Relaxed crystal structures

CuZn3O3 (P4/nmm), relaxed in r2SCAN:
{"group": "P4/nmm", "origin": 2, "cell": {"a": 2.899, "c": 19.344}, "sites": [["Cu", "2c", 0.25, 0.25, 0.0342], ["Zn", "2c", 0.25, 0.25, 0.4415], ["Zn", "2c", 0.25, 0.25, 0.6726], ["Zn", "2c", 0.25, 0.25, 0.8666], ["O", "2c", 0.25, 0.25, 0.1435], ["O", "2c", 0.25, 0.25, 0.3257], ["O", "2c", 0.25, 0.25, 0.558]]}

CuZn3O3 (Cmc21), relaxed in r2SCAN:
{"group": "Cmc2_1", "cell": {"a": 3.232, "b": 99.338, "c": 5.217}, "sites": [["Cu", "4a", 0, 0.0004, 0.4445], ["Cu", "4a", 0, 0.5139, 0.2004], ["Cu", "4a", 0, 0.5133, 0.6904], ["Cu", "4a", 0, 0.0281, 0.45], ["Cu", "4a", 0, 0.0256, 0.9434], ["Zn", "4a", 0, 0.0485, 0.1228], ["Zn", "4a", 0, 0.5568, 0.622], ["Zn", "4a", 0, 0.5763, 0.126], ["Zn", "4a", 0, 0.0853, 0.6239], ["Zn", "4a", 0, 0.1044, 0.1248], ["Zn", "4a", 0, 0.6136, 0.6244], ["Zn", "4a", 0, 0.6325, 0.1245], ["Zn", "4a", 0, 0.1419, 0.6243], ["Zn", "4a", 0, 0.1607, 0.1243], ["Zn", "4a", 0, 0.6701, 0.6241], ["Zn", "4a", 0, 0.6889, 0.1241], ["Zn", "4a", 0, 0.1983, 0.6241], ["Zn", "4a", 0, 0.2171, 0.1242], ["Zn", "4a", 0, 0.7265, 0.6243], ["Zn", "4a", 0, 0.7453, 0.1243], ["O", "4a", 0, 0.0479, 0.4974], ["O", "4a", 0, 0.5575, 1.0004], ["O", "4a", 0, 0.5758, 0.5041], ["O", "4a", 0, 0.0855, 1.0035], ["O", "4a", 0, 0.1042, 0.504], ["O", "4a", 0, 0.6137, 1.0037], ["O", "4a", 0, 0.6324, 0.5038], ["O", "4a", 0, 0.1419, 1.0036], ["O", "4a", 0, 0.1606, 0.5035], ["O", "4a", 0, 0.6701, 1.0034], ["O", "4a", 0, 0.6889, 0.5034], ["O", "4a", 0, 0.1983, 1.0034], ["O", "4a", 0, 0.2171, 0.5035], ["O", "4a", 0, 0.7265, 1.0035], ["O", "4a", 0, 0.7453, 0.5036]]}

CuZn3O3 (Pm), relaxed in r2SCAN:
{"group": "Pm", "cell": {"a": 5.565, "b": 3.219, "c": 46.255, "beta": 89.57}, "sites": [["Cu", "1a", 0.14, 0, 0.854], ["Cu", "1a", 0.6539, 0, 0.8545], ["Cu", "1b", 0.3937, 0.5, 0.8794], ["Cu", "1b", 0.8961, 0.5, 0.8803], ["Cu", "1a", 0.1455, 0, 0.9096], ["Cu", "1a", 0.6405, 0, 0.9093], ["Cu", "1b", 0.3958, 0.5, 0.9365], ["Cu", "1b", 0.8862, 0.5, 0.9361], ["Cu", "1a", 0.1375, 0, 0.9636], ["Cu", "1a", 0.6421, 0, 0.9657], ["O", "1a", 0.1161, 0, 0.0051], ["O", "1b", 0.6187, 0.5, 0.0015], ["Zn", "1a", 0.4491, 0, 0.0177], ["Zn", "1b", 0.9435, 0.5, 0.0173], ["O", "1a", 0.4491, 0, 0.0601], ["O", "1b", 0.9468, 0.5, 0.0602], ["Zn", "1a", 0.1129, 0, 0.074], ["Zn", "1b", 0.6138, 0.5, 0.0744], ["O", "1a", 0.1106, 0, 0.1167], ["O", "1b", 0.6102, 0.5, 0.1169], ["Zn", "1a", 0.4427, 0, 0.131], ["Zn", "1b", 0.9437, 0.5, 0.1308], ["O", "1a", 0.4404, 0, 0.1736], ["O", "1b", 0.9406, 0.5, 0.1735], ["Zn", "1a", 0.1058, 0, 0.1876], ["Zn", "1b", 0.6061, 0.5, 0.1876], ["O", "1a", 0.103, 0, 0.2302], ["O", "1b", 0.6032, 0.5, 0.2302], ["Zn", "1a", 0.4359, 0, 0.2443], ["Zn", "1b", 0.9359, 0.5, 0.2443], ["O", "1a", 0.4332, 0, 0.2869], ["O", "1b", 0.9332, 0.5, 0.2869], ["Zn", "1a", 0.0987, 0, 0.301], ["Zn", "1b", 0.5987, 0.5, 0.301], ["O", "1a", 0.0961, 0, 0.3436], ["O", "1b", 0.596, 0.5, 0.3436], ["Zn", "1a", 0.4288, 0, 0.3576], ["Zn", "1b", 0.9288, 0.5, 0.3576], ["O", "1a", 0.4265, 0, 0.4003], ["O", "1b", 0.9265, 0.5, 0.4003], ["Zn", "1a", 0.092, 0, 0.4143], ["Zn", "1b", 0.592, 0.5, 0.4143], ["O", "1a", 0.0896, 0, 0.457], ["O", "1b", 0.5897, 0.5, 0.457], ["Zn", "1a", 0.4224, 0, 0.471], ["Zn", "1b", 0.9224, 0.5, 0.471], ["O", "1a", 0.4203, 0, 0.5136], ["O", "1b", 0.9203, 0.5, 0.5137], ["Zn", "1a", 0.0858, 0, 0.5276], ["Zn", "1b", 0.5857, 0.5, 0.5276], ["O", "1a", 0.0835, 0, 0.5703], ["O", "1b", 0.5832, 0.5, 0.5703], ["Zn", "1a", 0.4163, 0, 0.5843], ["Zn", "1b", 0.9159, 0.5, 0.5843], ["O", "1a", 0.4142, 0, 0.627], ["O", "1b", 0.9132, 0.5, 0.627], ["Zn", "1a", 0.0792, 0, 0.6408], ["Zn", "1b", 0.5792, 0.5, 0.6411], ["O", "1a", 0.0766, 0, 0.6835], ["O", "1b", 0.5765, 0.5, 0.6839], ["Zn", "1a", 0.4079, 0, 0.6977], ["Zn", "1b", 0.9107, 0.5, 0.6975], ["O", "1a", 0.4036, 0, 0.7405], ["O", "1b", 0.9099, 0.5, 0.7402], ["Zn", "1a", 0.0691, 0, 0.7552], ["Zn", "1b", 0.5751, 0.5, 0.7534], ["O", "1a", 0.0631, 0, 0.7982], ["O", "1b", 0.5735, 0.5, 0.796], ["Zn", "1a", 0.404, 0, 0.8095], ["Zn", "1b", 0.8931, 0.5, 0.8161]]}

CuZn3O3 (Pmm2), relaxed in r2SCAN:
{"group": "Pmm2", "cell": {"a": 3.155, "b": 3.158, "c": 91.187}, "sites": [["Cu", "1d", 0.5, 0.5, 0.8536], ["Cu", "1a", 0, 0, 0.8676], ["Cu", "1d", 0.5, 0.5, 0.8807], ["Cu", "1a", 0, 0, 0.8947], ["Cu", "1d", 0.5, 0.5, 0.908], ["Cu", "1a", 0, 0, 0.9219], ["Cu", "1d", 0.5, 0.5, 0.9353], ["Cu", "1a", 0, 0, 0.9491], ["Cu", "1d", 0.5, 0.5, 0.9623], ["Cu", "1a", 0, 0, 0.9767], ["Cu", "1d", 0.5, 0.5, 0.9892], ["Zn", "1a", 0, 0, 0.0047], ["Zn", "1d", 0.5, 0.5, 0.0312], ["Zn", "1a", 0, 0, 0.0569], ["Zn", "1d", 0.5, 0.5, 0.0826], ["Zn", "1a", 0, 0, 0.1083], ["Zn", "1d", 0.5, 0.5, 0.134], ["Zn", "1a", 0, 0, 0.1597], ["Zn", "1d", 0.5, 0.5, 0.1853], ["Zn", "1a", 0, 0, 0.211], ["Zn", "1d", 0.5, 0.5, 0.2367], ["Zn", "1a", 0, 0, 0.2624], ["Zn", "1d", 0.5, 0.5, 0.2881], ["Zn", "1a", 0, 0, 0.3138], ["Zn", "1d", 0.5, 0.5, 0.3395], ["Zn", "1a", 0, 0, 0.3652], ["Zn", "1d", 0.5, 0.5, 0.3909], ["Zn", "1a", 0, 0, 0.4166], ["Zn", "1d", 0.5, 0.5, 0.4423], ["Zn", "1a", 0, 0, 0.468], ["Zn", "1d", 0.5, 0.5, 0.4937], ["Zn", "1a", 0, 0, 0.5194], ["Zn", "1d", 0.5, 0.5, 0.5451], ["Zn", "1a", 0, 0, 0.5708], ["Zn", "1d", 0.5, 0.5, 0.5965], ["Zn", "1a", 0, 0, 0.6222], ["Zn", "1d", 0.5, 0.5, 0.6479], ["Zn", "1a", 0, 0, 0.6736], ["Zn", "1d", 0.5, 0.5, 0.6994], ["Zn", "1a", 0, 0, 0.7251], ["Zn", "1d", 0.5, 0.5, 0.7508], ["Zn", "1a", 0, 0, 0.7765], ["Zn", "1d", 0.5, 0.5, 0.8022], ["Zn", "1a", 0, 0, 0.8279], ["O", "1c", 0.5, 0, 0.0182], ["O", "1b", 0, 0.5, 0.044], ["O", "1c", 0.5, 0, 0.0697], ["O", "1b", 0, 0.5, 0.0954], ["O", "1c", 0.5, 0, 0.1211], ["O", "1b", 0, 0.5, 0.1468], ["O", "1c", 0.5, 0, 0.1725], ["O", "1b", 0, 0.5, 0.1982], ["O", "1c", 0.5, 0, 0.2239], ["O", "1b", 0, 0.5, 0.2495], ["O", "1c", 0.5, 0, 0.2752], ["O", "1b", 0, 0.5, 0.3009], ["O", "1c", 0.5, 0, 0.3266], ["O", "1b", 0, 0.5, 0.3523], ["O", "1c", 0.5, 0, 0.378], ["O", "1b", 0, 0.5, 0.4037], ["O", "1c", 0.5, 0, 0.4294], ["O", "1b", 0, 0.5, 0.4551], ["O", "1c", 0.5, 0, 0.4808], ["O", "1b", 0, 0.5, 0.5065], ["O", "1c", 0.5, 0, 0.5323], ["O", "1b", 0, 0.5, 0.558], ["O", "1c", 0.5, 0, 0.5837], ["O", "1b", 0, 0.5, 0.6094], ["O", "1c", 0.5, 0, 0.6351], ["O", "1b", 0, 0.5, 0.6608], ["O", "1c", 0.5, 0, 0.6865], ["O", "1b", 0, 0.5, 0.7122], ["O", "1c", 0.5, 0, 0.7379], ["O", "1b", 0, 0.5, 0.7636], ["O", "1c", 0.5, 0, 0.7893], ["O", "1b", 0, 0.5, 0.815], ["O", "1c", 0.5, 0, 0.8406]]}

CuZn3O3 (P3m1), relaxed in r2SCAN:
{"group": "P3m1", "cell": {"a": 3.145, "c": 9.997}, "sites": [["O", "1a", 0, 0, 0], ["Zn", "1b", "1/3", "2/3", 0.0706], ["O", "1b", "1/3", "2/3", 0.2663], ["Zn", "1c", "2/3", "1/3", 0.3393], ["O", "1c", "2/3", "1/3", 0.5346], ["Zn", "1b", "1/3", "2/3", 0.6159], ["Cu", "1a", 0, 0, 0.8086]]}

CuZn3O3 (Cm), relaxed in r2SCAN:
{"group": "Cm", "cell": {"a": 11.781, "b": 3.22, "c": 47.881, "beta": 92.23}, "sites": [["Cu", "2a", 0.231, 0, 0.895], ["Cu", "2a", 0.5704, 0, 0.8925], ["Cu", "2a", 0.9171, 0, 0.8939], ["Cu", "2a", 0.0742, 0, 0.9317], ["Cu", "2a", 0.408, 0, 0.9334], ["Cu", "2a", 0.7424, 0, 0.9327], ["Cu", "2a", 0.2465, 0, 0.9698], ["Cu", "2a", 0.5806, 0, 0.9722], ["Cu", "2a", 0.9188, 0, 0.9731], ["Cu", "2a", 0.0922, 0, 0.0112], ["Cu", "2a", 0.7516, 0, 1.0065], ["Zn", "2a", 0.4187, 0, 0.0152], ["Zn", "2a", -0.0092, 0, 0.0712], ["Zn", "2a", 0.6106, 0, 0.1225], ["Zn", "2a", 0.2305, 0, 0.1746], ["Zn", "2a", 0.8509, 0, 0.2265], ["Zn", "2a", 0.4712, 0, 0.2784], ["Zn", "2a", 0.0915, 0, 0.3303], ["Zn", "2a", 0.7117, 0, 0.3822], ["Zn", "2a", 0.3319, 0, 0.4341], ["Zn", "2a", 0.9521, 0, 0.486], ["Zn", "2a", 0.5723, 0, 0.5378], ["Zn", "2a", 0.1924, 0, 0.5897], ["Zn", "2a", 0.8127, 0, 0.6414], ["Zn", "2a", 0.4321, 0, 0.6933], ["Zn", "2a", 0.0531, 0, 0.7445], ["Zn", "2a", 0.6675, 0, 0.7969], ["Zn", "2a", 0.2972, 0, 0.8436], ["Zn", "2a", 0.7225, 0, 0.062], ["Zn", "2a", 0.3398, 0, 0.1144], ["Zn", "2a", 0.9613, 0, 0.1661], ["Zn", "2a", 0.5811, 0, 0.218], ["Zn", "2a", 0.2015, 0, 0.2699], ["Zn", "2a", 0.8217, 0, 0.3218], ["Zn", "2a", 0.4419, 0, 0.3737], ["Zn", "2a", 0.0622, 0, 0.4256], ["Zn", "2a", 0.6824, 0, 0.4774], ["Zn", "2a", 0.3026, 0, 0.5293], ["Zn", "2a", 0.9229, 0, 0.5812], ["Zn", "2a", 0.5431, 0, 0.6331], ["Zn", "2a", 0.1636, 0, 0.685], ["Zn", "2a", 0.784, 0, 0.7374], ["Zn", "2a", 0.406, 0, 0.7887], ["Zn", "2a", 1.0292, 0, 0.8458], ["O", "2a", 0.1348, 0, 0.052], ["O", "2a", 0.7549, 0, 0.1026], ["O", "2a", 0.3747, 0, 0.1548], ["O", "2a", 0.995, 0, 0.2065], ["O", "2a", 0.6152, 0, 0.2585], ["O", "2a", 0.2355, 0, 0.3104], ["O", "2a", 0.8557, 0, 0.3623], ["O", "2a", 0.4759, 0, 0.4142], ["O", "2a", 0.0961, 0, 0.4661], ["O", "2a", 0.7164, 0, 0.518], ["O", "2a", 0.3366, 0, 0.5699], ["O", "2a", 0.957, 0, 0.6218], ["O", "2a", 0.5769, 0, 0.6737], ["O", "2a", 0.1986, 0, 0.7255], ["O", "2a", 0.8163, 0, 0.7783], ["O", "2a", 0.4479, 0, 0.8292], ["O", "2a", 0.8687, 0, 0.0409], ["O", "2a", 0.4834, 0, 0.0944], ["O", "2a", 0.1052, 0, 0.146], ["O", "2a", 0.7252, 0, 0.1981], ["O", "2a", 0.3456, 0, 0.25], ["O", "2a", 0.9658, 0, 0.3019], ["O", "2a", 0.5861, 0, 0.3538], ["O", "2a", 0.2063, 0, 0.4057], ["O", "2a", 0.8265, 0, 0.4576], ["O", "2a", 0.4466, 0, 0.5095], ["O", "2a", 0.0668, 0, 0.5613], ["O", "2a", 0.6869, 0, 0.6132], ["O", "2a", 0.3069, 0, 0.6649], ["O", "2a", 0.9261, 0, 0.7168], ["O", "2a", 0.5462, 0, 0.7678], ["O", "2a", 0.1606, 0, 0.8202], ["O", "2a", 0.7847, 0, 0.8683]]}

CuZn3O3 (Pm), relaxed in r2SCAN:
{"group": "Pm", "cell": {"a": 5.633, "b": 3.243, "c": 45.594, "beta": 87.76}, "sites": [["Cu", "1a", 0.9, 0, 0.961], ["Cu", "1b", 0.5633, 0.5, 0.9534], ["Cu", "1a", 0.2809, 0, 0.9343], ["Cu", "1b", 0.9815, 0.5, 0.9223], ["Cu", "1a", 0.6875, 0, 0.9123], ["Cu", "1b", 0.3987, 0.5, 0.8969], ["Cu", "1a", 0.0848, 0, 0.8835], ["Cu", "1b", 0.7966, 0.5, 0.8676], ["Cu", "1a", 0.5039, 0, 0.8577], ["Cu", "1b", 0.203, 0.5, 0.847], ["O", "1a", -0.0233, 0, 0.0011], ["O", "1b", 0.486, 0.5, -0.0036], ["Zn", "1a", 0.3147, 0, 0.0098], ["Zn", "1b", 0.8033, 0.5, 0.0135], ["O", "1a", 0.299, 0, 0.0539], ["O", "1b", 0.7947, 0.5, 0.0564], ["Zn", "1a", -0.0359, 0, 0.0686], ["Zn", "1b", 0.4552, 0.5, 0.0687], ["O", "1a", -0.0527, 0, 0.1121], ["O", "1b", 0.4446, 0.5, 0.1121], ["Zn", "1a", 0.2746, 0, 0.1259], ["Zn", "1b", 0.7745, 0.5, 0.1254], ["O", "1a", 0.2608, 0, 0.1693], ["O", "1b", 0.7607, 0.5, 0.1689], ["Zn", "1a", -0.0769, 0, 0.1825], ["Zn", "1b", 0.4242, 0.5, 0.1827], ["O", "1a", -0.09, 0, 0.226], ["O", "1b", 0.4103, 0.5, 0.2261], ["Zn", "1a", 0.2386, 0, 0.2395], ["Zn", "1b", 0.7389, 0.5, 0.2396], ["O", "1a", 0.225, 0, 0.283], ["O", "1b", 0.7251, 0.5, 0.283], ["Zn", "1a", -0.1121, 0, 0.2965], ["Zn", "1b", 0.3879, 0.5, 0.2965], ["O", "1a", -0.1256, 0, 0.34], ["O", "1b", 0.3744, 0.5, 0.34], ["Zn", "1a", 0.2031, 0, 0.3534], ["Zn", "1b", 0.703, 0.5, 0.3534], ["O", "1a", 0.1894, 0, 0.3969], ["O", "1b", 0.6893, 0.5, 0.397], ["Zn", "1a", -0.1478, 0, 0.4104], ["Zn", "1b", 0.3522, 0.5, 0.4104], ["O", "1a", -0.1613, 0, 0.4539], ["O", "1b", 0.3387, 0.5, 0.4539], ["Zn", "1a", 0.1674, 0, 0.4673], ["Zn", "1b", 0.6674, 0.5, 0.4673], ["O", "1a", 0.1536, 0, 0.5108], ["O", "1b", 0.6536, 0.5, 0.5108], ["Zn", "1a", -0.1835, 0, 0.5242], ["Zn", "1b", 0.3165, 0.5, 0.5242], ["O", "1a", -0.1971, 0, 0.5678], ["O", "1b", 0.303, 0.5, 0.5677], ["Zn", "1a", 0.1317, 0, 0.5811], ["Zn", "1b", 0.6315, 0.5, 0.5811], ["O", "1a", 0.1179, 0, 0.6247], ["O", "1b", 0.6176, 0.5, 0.6247], ["Zn", "1a", -0.2191, 0, 0.638], ["Zn", "1b", 0.2804, 0.5, 0.6381], ["O", "1a", -0.2324, 0, 0.6816], ["O", "1b", 0.2664, 0.5, 0.6817], ["Zn", "1a", 0.0956, 0, 0.6951], ["Zn", "1b", 0.5957, 0.5, 0.6948], ["O", "1a", 0.0819, 0, 0.7388], ["O", "1b", 0.5815, 0.5, 0.7383], ["Zn", "1a", -0.2573, 0, 0.7518], ["Zn", "1b", 0.2464, 0.5, 0.7519], ["O", "1a", -0.2694, 0, 0.7952], ["O", "1b", 0.2341, 0.5, 0.7958], ["Zn", "1a", 0.0532, 0, 0.8094], ["Zn", "1b", 0.574, 0.5, 0.8127]]}

CuZn3O3 (P21212), relaxed in r2SCAN:
{"group": "P2_12_12", "cell": {"a": 4.402, "b": 4.545, "c": 32.8}, "sites": [["Cu", "4c", 0.2242, 0.1685, 0.4448], ["Cu", "4c", 0.2478, 0.1746, 0.5188], ["Zn", "4c", 0.2213, 0.7719, 0.3924], ["Zn", "4c", 0.2466, 0.752, 0.6794], ["Zn", "4c", 0.2486, 0.7512, 0.2493], ["Zn", "4c", 0.25, 0.25, 0.0356], ["Zn", "4c", 0.2499, 0.7501, 0.1069], ["Zn", "4c", 0.2498, 0.7502, 0.8219], ["O", "2a", 0, 0, 0], ["O", "2a", 0, 0, 0.1426], ["O", "2a", 0, 0, 0.2855], ["O", "2a", 0, 0, 0.5759], ["O", "2a", 0, 0, 0.7153], ["O", "2a", 0, 0, 0.8575], ["O", "2b", 0, 0.5, 0.0713], ["O", "2b", 0, 0.5, 0.2138], ["O", "2b", 0, 0.5, 0.3563], ["O", "2b", 0, 0.5, 0.6436], ["O", "2b", 0, 0.5, 0.7862], ["O", "2b", 0, 0.5, 0.9287]]}
